Relaxed surfaces of GeSc2Sb2S8 (C2/m)

Miller indices refer to the conventional cell with roughly a = 12.2 Å, b = 7.3 Å, c = 7.8 Å, beta = 121.1°. A slab's termination, or an adsorbate's site, needn't be the most stable one. Unless it was free, the lattice is the bulk crystal's, which may come from another functional.

A (001) slab (2 Ge, 16 S, 4 Sb and 4 Sc atoms), relaxed in r2SCAN+rVV10:
26
Lattice="7.2445 0 0 -3.3828 6.4063 0 0 0 27.4911" pbc="T T F"
Sb 7.122 0.074 7.519
S -0.176 2.16 8.809
S -1.744 5.418 8.804
S 1.869 5.553 8.809
S 3.675 2.152 8.966
Sc 1.704 1.149 10.298
Ge 5.336 1.15 10.286
Sc 3.641 4.363 10.298
S 6.981 0.159 11.641
S 3.594 0.149 11.754
S 5.408 3.159 11.754
S 1.787 3.29 11.782
Sb 3.547 2.229 13.137
Sb -0.099 4.427 14.354
S 3.237 0.1 15.738
S 1.661 3.366 15.709
S 5.285 3.497 15.738
S 7.094 0.091 15.85
Sc -0.193 2.293 17.193
Ge -1.888 5.505 17.205
Sc 1.744 5.507 17.193
S -0.226 4.504 18.525
S 1.579 1.102 18.682
S 5.192 1.237 18.687
S 3.624 4.496 18.682
Sb 6.954 0.175 19.972

A (20-1) slab (4 Ge, 32 S, 8 Sb and 8 Sc atoms), relaxed in r2SCAN+rVV10:
52
Lattice="8.154 0 0 -1.2919 13.2938 0 0 0 26.707" pbc="T T F"
Ge 1.773 3.251 7.666
S 1.001 5.605 7.802
S 7.603 2.38 7.864
S 2 9.168 8.067
S 4.905 11.39 8.084
Sb 6.912 4.716 8.354
Sb 2.343 11.474 8.439
S 5.504 9.83 9.317
S 4.01 6.385 9.727
S 2.369 3.017 9.9
S -0.576 12.914 9.893
Sc 3.16 8.815 10.235
Sc 1.64 5.444 10.289
Sc 0.025 2.084 10.355
Sc 5.227 12.078 10.567
S 7.375 4.549 10.728
S 2.748 11.292 10.849
S 5.881 1.187 11.145
S 0.983 7.814 11.124
Sb 4.616 6.047 12.092
Sb 0.068 12.688 12.264
S 3.928 8.337 12.74
S 0.624 1.729 12.848
S 2.377 5.184 12.795
S 5.995 11.788 12.934
Ge 1.669 7.438 13.312
Ge 6.524 0.96 13.395
S 0.906 9.903 13.773
S 5.816 3.214 13.912
S -0.585 6.669 13.859
S 4.264 0.061 13.967
Sb 6.833 9.004 14.444
Sb 3.576 2.351 14.615
S 7.21 0.584 15.583
S 2.311 7.211 15.562
S 4.153 10.399 15.858
S 0.818 3.849 15.979
Sc 1.674 9.614 16.14
Sc 6.553 2.954 16.418
Sc 0.014 6.314 16.352
Sc 3.74 12.876 16.472
S 5.824 5.381 16.807
S -0.677 8.778 16.814
S 4.183 2.013 16.98
S 1.397 11.862 17.39
Sb 4.557 10.218 18.268
Sb 1.281 3.682 18.353
S 1.995 10.302 18.623
S 4.9 12.523 18.64
S 0.59 6.018 18.843
S 7.192 2.793 18.905
Ge 6.419 5.147 19.041

A (100) slab (6 Ge, 48 S, 12 Sb and 12 Sc atoms), relaxed in r2SCAN+rVV10 with the first 27 atoms held:
78
Lattice="7.9582 0 0 0 22.4406 0 0 0 25.6498" pbc="T T F"
S 3.881 1.754 11.256
S 3.881 5.726 11.256
S 3.881 9.235 11.256
S 3.881 13.206 11.256
S 3.881 16.715 11.256
S 3.881 20.686 11.256
S 0.969 0 11.819
S 0.775 3.74 11.778
S 0.969 7.48 11.819
S 0.775 11.22 11.778
S 0.969 14.96 11.819
S 0.775 18.701 11.778
Ge 3.099 0 12.825
Ge 3.099 7.48 12.825
Ge 3.099 14.96 12.825
S 5.229 0 13.831
S 5.229 7.48 13.831
S 5.229 14.96 13.831
S 5.424 3.74 13.872
S 5.424 11.22 13.872
S 5.424 18.701 13.872
S 2.317 1.754 14.394
S 2.317 5.726 14.394
S 2.317 9.235 14.394
S 2.317 13.206 14.394
S 2.317 16.715 14.394
S 2.317 20.686 14.394
Ge 0.209 3.733 7.595
Ge 0.228 18.711 7.598
S 1.64 11.36 8.358
S 2.256 -0.001 8.473
S 2.248 7.524 8.478
S 7.794 12.376 8.528
S 2.314 14.975 8.489
S 2.328 3.741 8.563
S 2.34 18.701 8.57
S 7.185 1.961 9.029
S 7.187 5.497 9.015
S 7.193 16.928 9.015
S 7.187 20.467 9.023
S 7.083 9.076 9.387
Sb 4.436 0.01 9.59
Sb 4.461 7.477 9.588
Sb 4.462 14.96 9.604
Sc 1.525 1.886 10.128
Sc 1.542 5.626 10.111
Sc 1.521 16.863 10.115
Sc 1.539 20.6 10.134
Sc 1.482 9.297 10.158
Sc 1.588 13.131 10.203
Sb 6.63 11.11 10.511
Sb 6.53 3.744 10.687
Sb 6.541 18.713 10.691
Sb 7.624 3.744 14.973
Sb 7.529 11.109 15.133
Sb 7.525 18.808 15.153
Sc 4.607 13.111 15.448
Sc 4.664 1.873 15.539
Sc 4.656 5.618 15.538
Sc 4.715 9.29 15.492
Sc 4.6 16.793 15.455
Sc 4.711 20.637 15.496
Sb 1.696 14.959 16.009
Sb 1.739 0.008 16.063
Sb 1.738 7.475 16.062
S 7.074 9.085 16.267
S 7.071 20.838 16.273
S 6.966 1.977 16.636
S 6.963 5.506 16.636
S 3.864 3.738 17.088
S 6.364 12.388 17.121
S 3.812 14.958 17.149
S 6.347 17.538 17.131
S 3.95 7.524 17.172
S 3.948 22.398 17.173
S 4.566 11.362 17.299
S 4.547 18.564 17.29
Ge 5.983 3.742 18.064
